Relaxed surfaces of IrAlBe2 (Fm-3m)

Miller indices refer to the conventional cell with roughly a = 5.5 Å. A slab's termination, or an adsorbate's site, needn't be the most stable one. Unless it was free, the lattice is the bulk crystal's, which may come from another functional.

A (111) slab (10 Al, 20 Be and 10 Ir atoms), relaxed in PBEsol with the first 18 atoms held:
40
Lattice="3.9491 0 0 0 6.84 0 0 0 30.4422" pbc="T T F"
Ir 0 2.28 11.997
Ir 1.975 5.7 11.997
Be 1.975 1.14 12.803
Be 0 4.56 12.803
Al 0 0 13.609
Al 1.975 3.42 13.609
Be 0 2.28 14.415
Be 1.975 5.7 14.415
Ir 1.975 1.14 15.221
Ir 0 4.56 15.221
Be 0 0 16.027
Be 1.975 3.42 16.027
Al 0 2.28 16.833
Al 1.975 5.7 16.833
Be 1.975 1.14 17.639
Be 0 4.56 17.639
Ir 0 0 18.446
Ir 1.975 3.42 18.446
Al 0 2.063 7.376
Be 1.975 0.706 7.86
Be 0 4.456 8.015
Ir 1.975 3.106 8.582
Be 1.975 5.408 8.569
Ir 0 6.73 8.807
Be 0 2.299 9.74
Al 1.975 0.913 10.261
Al 0 4.666 10.375
Be 1.975 3.296 10.993
Be 0 0.035 11.22
Be 0 2.245 19.222
Be 1.975 5.824 19.45
Al 0 4.454 20.067
Al 1.975 1.367 20.181
Be 0 6.821 20.702
Ir 0 2.39 21.635
Be 1.975 3.712 21.873
Ir 1.975 6.014 21.861
Be 0 4.665 22.427
Be 1.975 1.574 22.583
Al 0 0.217 23.066

A (111) slab (5 Al, 10 Be and 5 Ir atoms), relaxed in PBEsol with the first 8 atoms held:
20
Lattice="3.9491 0 0 -1.9746 3.42 0 0 0 29.636" pbc="T T F"
Ir 0 2.28 11.997
Be 1.975 1.14 12.803
Al 0 0 13.609
Be 0 2.28 14.415
Ir 1.975 1.14 15.221
Be 0 0 16.027
Al 0 2.28 16.833
Be 1.975 1.14 17.639
Al 0 2.28 7.371
Be 1.975 1.14 8.066
Ir 0 0 8.504
Be 0 2.28 9.681
Al 1.975 1.14 10.448
Be 0 0 11.067
Ir 0 0 18.423
Be 0 2.28 19.18
Al 1.975 1.14 20.046
Ir 0 2.28 21.48
Be 0 0 21.873
Be 1.975 1.14 22.348

A (100) slab (12 Al, 24 Be and 12 Ir atoms), relaxed in PBEsol with the first 20 atoms held:
48
Lattice="3.9491 0 0 0 7.8982 0 0 0 31.0746" pbc="T T F"
Be 1.975 0 12.745
Be 0 1.975 12.745
Be 1.975 3.949 12.745
Be 0 5.924 12.745
Ir 0 0 14.141
Al 1.975 1.975 14.141
Ir 0 3.949 14.141
Al 1.975 5.924 14.141
Be 1.975 0 15.537
Be 0 1.975 15.537
Be 1.975 3.949 15.537
Be 0 5.924 15.537
Al 0 0 16.934
Ir 1.975 1.975 16.934
Al 0 3.949 16.934
Ir 1.975 5.924 16.934
Be 1.975 0 18.33
Be 0 1.975 18.33
Be 1.975 3.949 18.33
Be 0 5.924 18.33
Al 1.975 4.692 7.403
Be 0 6.056 7.586
Be 1.975 7.265 7.647
Al 1.975 1.935 8.449
Ir 0 0.15 8.646
Ir 0 3.814 8.604
Be 0 5.917 9.744
Be 1.975 7.606 9.849
Be 1.975 4.171 9.873
Be 0 2.013 10.044
Al 0 4.009 11.288
Al 0 7.855 11.272
Ir 1.975 1.951 11.374
Ir 1.975 5.923 11.465
Ir 0 0 19.609
Ir 0 3.973 19.7
Al 1.975 1.915 19.786
Al 1.975 5.967 19.802
Be 1.975 3.91 21.031
Be 0 1.753 21.201
Be 0 6.216 21.226
Be 1.975 0.007 21.33
Ir 1.975 5.774 22.428
Ir 1.975 2.109 22.47
Al 0 3.989 22.625
Be 0 6.556 23.428
Be 1.975 7.766 23.488
Al 0 1.232 23.671

A (110) slab (7 Al, 14 Be and 7 Ir atoms), relaxed in PBEsol with the first 12 atoms held:
28
Lattice="3.9491 0 0 0 5.5849 0 0 0 26.1673" pbc="T T F"
Ir 0 0 11.109
Be 1.975 1.396 11.109
Al 0 2.792 11.109
Be 1.975 4.189 11.109
Al 1.975 0 13.084
Be 0 1.396 13.084
Ir 1.975 2.792 13.084
Be 0 4.189 13.084
Ir 0 0 15.058
Be 1.975 1.396 15.058
Al 0 2.792 15.058
Be 1.975 4.189 15.058
Be 1.975 1.201 7.048
Be 1.975 4.384 7.048
Al 0 2.792 7.115
Ir 0 0 7.338
Ir 1.975 2.792 9.033
Al 1.975 0 9.145
Be 0 1.431 9.167
Be 0 4.154 9.167
Al 1.975 0 17.023
Be 0 1.431 17.001
Be 0 4.154 17.001
Ir 1.975 2.792 17.135
Ir 0 0 18.829
Be 1.975 1.201 19.119
Al 0 2.792 19.052
Be 1.975 4.384 19.119

A (331) slab (16 Al, 32 Be and 16 Ir atoms), relaxed in PBEsol with the first 26 atoms held:
64
Lattice="7.8982 0 0 1.9746 8.6069 0 0 0 24.5701" pbc="T T F"
Ir 3.949 6.342 10.363
Ir 7.898 6.342 10.363
Be 1.975 4.983 10.683
Be 5.924 4.983 10.683
Al 3.949 3.624 11.004
Al 7.898 3.624 11.004
Be 1.975 2.265 11.324
Be 5.924 2.265 11.324
Ir 3.949 0.906 11.644
Ir 7.898 0.906 11.644
Be 3.949 8.154 11.965
Be 7.898 8.154 11.965
Al 1.975 6.795 12.285
Al 5.924 6.795 12.285
Be 3.949 5.436 12.605
Be 7.898 5.436 12.605
Ir 1.975 4.077 12.926
Ir 5.924 4.077 12.926
Be 3.949 2.718 13.246
Be 7.898 2.718 13.246
Al 1.975 1.359 13.566
Al 5.924 1.359 13.566
Be 0 0 13.887
Be 3.949 0 13.887
Ir 3.949 7.248 14.207
Ir 7.898 7.248 14.207
Al 3.966 2.535 7.37
Be 1.881 1.199 7.52
Be 6.043 1.187 7.516
Ir 3.951 0.049 7.964
Be 4.018 7.372 8.044
Be 7.86 7.459 7.957
Ir 1.995 8.485 8.076
Al 1.937 5.892 8.359
Al 5.986 5.959 8.394
Be 7.918 2.18 8.512
Be 7.893 4.404 8.753
Be 3.993 4.599 8.756
Ir 2.062 3.278 9.008
Ir 5.866 3.231 9.064
Be 3.942 1.715 9.544
Al 1.844 0.542 9.748
Al 6.057 0.532 9.745
Be 5.921 7.772 10.079
Be 1.977 7.628 10.155
Be 5.921 5.961 14.415
Be 1.977 5.818 14.491
Al 4.08 4.441 14.822
Al 7.765 4.451 14.825
Be 1.981 3.268 15.026
Ir 7.956 1.752 15.506
Ir 3.861 1.705 15.562
Be 1.93 0.384 15.814
Be 5.929 0.579 15.817
Be 5.904 2.803 16.058
Al 1.913 7.631 16.176
Al 5.961 7.698 16.211
Ir 5.903 5.105 16.494
Be 3.881 6.218 16.527
Ir 1.973 4.934 16.606
Be 7.936 6.131 16.613
Be 4.042 3.784 17.05
Be 7.779 3.796 17.054
Al 1.958 2.448 17.2
